Relaxed crystal structures

Gd2Os (I4/mmm), relaxed in r2SCAN:
{"group": "I4/mmm", "cell": {"a": 3.403, "c": 13.538}, "sites": [["Gd", "4e", 0, 0, 0.3762], ["Os", "2a", 0, 0, 0]]}

Gd2Os (Pnma), relaxed in r2SCAN:
{"group": "Pnma", "cell": {"a": 7.292, "b": 4.571, "c": 8.764}, "sites": [["Gd", "4c", 0.5163, 0.25, 0.6646], ["Gd", "4c", 0.6454, 0.25, 0.0775], ["Os", "4c", 0.2464, 0.25, 0.1003]]}

Gd3Ru2In4 (P-6), relaxed in r2SCAN:
{"group": "P-6", "cell": {"a": 7.944, "c": 3.76}, "sites": [["Gd", "3j", 0.0373, 0.4151, 0], ["Ru", "1a", 0, 0, 0], ["Ru", "1d", "1/3", "2/3", 0.5], ["In", "1f", "2/3", "1/3", 0.5], ["In", "3k", -0.0018, 0.7414, 0.5]]}

Fe2Zn5 (C2/m), relaxed in r2SCAN:
{"group": "C2/m", "cell": {"a": 17.225, "b": 4.192, "c": 2.591, "beta": 92.56}, "sites": [["Fe", "4i", 0.2105, 0, 0.5488], ["Zn", "2d", 0, 0.5, 0.5], ["Zn", "4i", 0.3411, 0, 1.0186], ["Zn", "4i", 0.4252, 0.5, -0.0337]]}
